Relaxed structures: Fm-3m Al(111) on Fm-3m CaF2(111)

13 cells of Al(111) on 7 of CaF2(111), with [4-1-3] along [2-31]; the film is strained by +0.1% and +0.1% in the plane and +0.1% along its normal. The learned potential PET-MAD placed the film on the substrate, for up to three pairs of terminations. DFT then relaxed up to 6 Å on each side of the interface, with the rest of the substrate held and the rest of the film rigid, and the same atoms of each slab alone.

The interface (Al78Ca42F84), relaxed in r2SCAN+rVV10:
204
Lattice="-1.9187 9.9698 0 -7.6747 -6.6465 0 0 0 44.8" pbc="T T F"
F -5.752 -3.321 6.662
F -7.67 0.002 6.662
F -3.833 0.002 6.662
F -9.589 3.325 6.662
F -5.752 3.325 6.662
F -1.914 3.325 6.662
F -3.833 6.649 6.662
Ca -7.673 -2.217 7.471
Ca -3.835 -2.217 7.471
Ca -5.754 1.106 7.471
Ca -1.917 1.106 7.471
Ca -7.673 4.429 7.471
Ca -3.835 4.429 7.471
Ca -1.917 7.753 7.471
F -7.67 -4.431 8.261
F -5.752 -1.108 8.261
F -1.914 -1.108 8.261
F -7.67 2.216 8.261
F -3.833 2.216 8.261
F -5.752 5.539 8.261
F -1.914 5.539 8.261
F -7.674 -2.216 9.803
F -3.837 -2.216 9.803
F -5.756 1.107 9.803
F -1.918 1.107 9.803
F -7.674 4.431 9.803
F -3.837 4.43 9.803
F -1.918 7.754 9.803
Ca -7.678 -4.432 10.587
Ca -5.76 -1.108 10.587
Ca -1.922 -1.108 10.587
Ca -7.678 2.215 10.587
Ca -3.841 2.215 10.587
Ca -5.76 5.538 10.587
Ca -1.922 5.538 10.587
F -5.756 -3.325 11.376
F -7.675 -0.002 11.376
F -3.837 -0.002 11.376
F -5.756 3.322 11.376
F -1.919 3.322 11.376
F -3.837 6.645 11.376
F -1.919 9.968 11.376
F -7.675 -4.431 12.947
F -5.756 -1.108 12.947
F -1.919 -1.108 12.947
F -7.675 2.216 12.947
F -3.837 2.216 12.947
F -5.756 5.539 12.947
F -1.919 5.539 12.947
Ca -5.756 -3.323 13.73
Ca -7.675 0 13.73
Ca -3.837 0 13.73
Ca 0 0 13.73
Ca -5.756 3.323 13.73
Ca -1.919 3.323 13.73
Ca -3.837 6.646 13.73
F -7.675 -2.216 14.514
F -3.837 -2.216 14.514
F -5.756 1.108 14.514
F -1.919 1.108 14.514
F -7.675 4.431 14.514
F -3.837 4.431 14.514
F -1.919 7.754 14.514
F -5.756 -3.323 16.08
F -7.675 0 16.08
F -3.837 0 16.08
F 0 0 16.08
F -5.756 3.323 16.08
F -1.919 3.323 16.08
F -3.837 6.646 16.08
Ca -7.675 -2.216 16.864
Ca -3.837 -2.216 16.864
Ca -5.756 1.108 16.864
Ca -1.919 1.108 16.864
Ca -7.675 4.431 16.864
Ca -3.837 4.431 16.864
Ca -1.919 7.754 16.864
F -7.675 -4.431 17.647
F -5.756 -1.108 17.647
F -1.919 -1.108 17.647
F -7.675 2.216 17.647
F -3.837 2.216 17.647
F -5.756 5.539 17.647
F -1.919 5.539 17.647
F -7.674 -2.216 19.191
F -3.848 -2.235 19.215
F -5.747 1.129 19.22
F -1.928 1.126 19.214
F -7.659 4.413 19.22
F -3.859 4.427 19.22
F -1.895 7.753 19.215
Ca -7.703 -4.431 19.992
Ca -5.74 -1.134 19.994
Ca -1.917 -1.109 19.97
Ca -7.666 2.199 20.008
Ca -3.825 2.229 20.009
Ca -5.772 5.541 20.01
Ca -1.903 5.563 19.993
F -3.835 -0.003 20.743
F 0.001 0 20.741
F -3.835 6.647 20.742
F -5.836 -3.364 20.784
F -7.597 -0.051 20.785
F -1.911 3.412 20.784
F -5.753 3.324 20.875
F -1.913 -1.11 22.284
F -7.833 2.074 22.339
F -3.63 2.143 22.343
F -5.795 5.755 22.343
F -7.857 -4.511 22.36
F -5.589 -1.232 22.365
F -1.892 5.738 22.358
Ca -5.856 -3.4 23.134
Ca -7.562 -0.047 23.135
Ca -3.814 0.017 23.087
Ca -9.584 3.296 23.083
Ca -1.931 3.443 23.135
Ca -3.857 6.653 23.086
Ca -5.753 3.322 23.158
F -7.674 -2.215 23.648
F -5.706 1.122 23.589
F -7.682 4.379 23.587
F -3.872 4.462 23.584
F -1.861 0.782 24.245
F -2.201 7.865 24.242
F -3.562 -2.006 24.25
Al -3.404 -1.84 26.165
Al -1.778 0.56 26.166
Al -2.429 7.917 26.163
Al -5.01 -4.108 26.602
Al -7.815 -3.834 26.594
Al -6.178 -1.557 26.596
Al -4.541 0.738 26.588
Al -7.335 1.014 26.61
Al -2.938 3.084 26.611
Al -5.734 3.325 26.631
Al -8.567 3.58 26.586
Al -1.298 5.368 26.604
Al -4.102 5.646 26.586
Al -1.915 -1.11 28.719
Al -0.326 1.171 28.841
Al -8.728 1.95 28.846
Al -5.444 6.592 28.843
Al -6.34 -3.16 28.887
Al -4.692 -0.866 28.867
Al -7.509 -0.593 28.895
Al -3.082 1.428 28.856
Al -5.892 1.701 28.899
Al -1.476 3.753 28.887
Al -4.277 4.018 28.89
Al -7.085 4.257 28.887
Al -2.651 6.337 28.85
Al -6.49 -4.781 31.137
Al -4.867 -2.481 31.137
Al -7.671 -2.225 31.137
Al -3.243 -0.18 31.137
Al -6.047 0.076 31.137
Al -8.852 0.331 31.137
Al -1.62 2.121 31.137
Al -4.424 2.376 31.137
Al -7.228 2.632 31.137
Al -2.8 4.677 31.137
Al -5.605 4.933 31.137
Al -3.981 7.234 31.137
Al -2.358 9.534 31.137
Al -5.014 -4.1 33.435
Al -7.818 -3.844 33.435
Al -3.391 -1.799 33.435
Al -6.195 -1.543 33.435
Al -1.767 0.502 33.435
Al -4.571 0.757 33.435
Al -7.376 1.013 33.435
Al -2.948 3.058 33.435
Al -5.752 3.314 33.435
Al -8.556 3.569 33.435
Al -1.324 5.359 33.435
Al -4.129 5.615 33.435
Al -2.505 7.915 33.435
Al -6.339 -3.163 35.729
Al -1.911 -1.118 35.729
Al -4.715 -0.862 35.729
Al -7.519 -0.607 35.729
Al -0.287 1.183 35.729
Al -3.092 1.438 35.729
Al -5.896 1.694 35.729
Al -8.7 1.95 35.729
Al -1.468 3.739 35.729
Al -4.272 3.995 35.729
Al -7.077 4.25 35.729
Al -2.649 6.295 35.729
Al -5.453 6.551 35.729
Al -6.484 -4.788 38.046
Al -4.861 -2.487 38.046
Al -7.665 -2.231 38.046
Al -3.237 -0.186 38.046
Al -6.042 0.07 38.046
Al -8.846 0.325 38.046
Al -1.614 2.115 38.046
Al -4.418 2.37 38.046
Al -7.223 2.626 38.046
Al -2.795 4.671 38.046
Al -5.599 4.927 38.046
Al -3.975 7.227 38.046
Al -2.352 9.528 38.046

The strained slab of Fm-3m Al(111) alone (Al78), relaxed in r2SCAN+rVV10:
78
Lattice="-1.9187 9.9698 0 -7.6747 -6.6465 0 0 0 25.6" pbc="T T F"
Al -4.979 -4.095 7.055
Al -7.783 -3.839 7.055
Al -3.356 -1.794 7.055
Al -6.16 -1.539 7.055
Al -1.732 0.506 7.055
Al -4.536 0.762 7.055
Al -7.341 1.017 7.055
Al -2.913 3.063 7.055
Al -5.717 3.318 7.055
Al -8.521 3.574 7.055
Al -1.289 5.363 7.055
Al -4.094 5.619 7.055
Al -2.47 7.92 7.055
Al -6.32 -3.152 9.38
Al -1.893 -1.107 9.38
Al -4.697 -0.851 9.38
Al -7.501 -0.596 9.38
Al -0.269 1.194 9.38
Al -3.073 1.449 9.38
Al -5.878 1.705 9.38
Al -8.682 1.961 9.38
Al -1.45 3.75 9.38
Al -4.254 4.006 9.38
Al -7.058 4.261 9.38
Al -2.631 6.306 9.38
Al -5.435 6.562 9.38
Al -6.465 -4.776 11.651
Al -4.841 -2.475 11.651
Al -7.646 -2.22 11.651
Al -3.218 -0.174 11.651
Al -6.022 0.081 11.651
Al -8.826 0.337 11.651
Al -1.595 2.126 11.651
Al -4.399 2.382 11.651
Al -7.203 2.638 11.651
Al -2.775 4.683 11.651
Al -5.58 4.938 11.651
Al -3.956 7.239 11.651
Al -2.333 9.54 11.651
Al -4.989 -4.094 13.948
Al -7.793 -3.839 13.948
Al -3.366 -1.793 13.948
Al -6.17 -1.538 13.948
Al -1.742 0.507 13.948
Al -4.546 0.763 13.948
Al -7.351 1.019 13.948
Al -2.923 3.064 13.948
Al -5.727 3.319 13.948
Al -8.531 3.575 13.948
Al -1.299 5.364 13.948
Al -4.104 5.62 13.948
Al -2.48 7.921 13.948
Al -6.314 -3.158 16.242
Al -1.886 -1.113 16.242
Al -4.69 -0.857 16.242
Al -7.494 -0.601 16.242
Al -0.262 1.188 16.242
Al -3.067 1.444 16.242
Al -5.871 1.699 16.242
Al -8.675 1.955 16.242
Al -1.443 3.745 16.242
Al -4.247 4 16.242
Al -7.051 4.256 16.242
Al -2.624 6.301 16.242
Al -5.428 6.556 16.242
Al -6.459 -4.782 18.559
Al -4.836 -2.481 18.559
Al -7.64 -2.226 18.559
Al -3.212 -0.181 18.559
Al -6.017 0.075 18.559
Al -8.821 0.331 18.559
Al -1.589 2.12 18.559
Al -4.393 2.376 18.559
Al -7.197 2.631 18.559
Al -2.77 4.676 18.559
Al -5.574 4.932 18.559
Al -3.95 7.233 18.559
Al -2.327 9.533 18.559
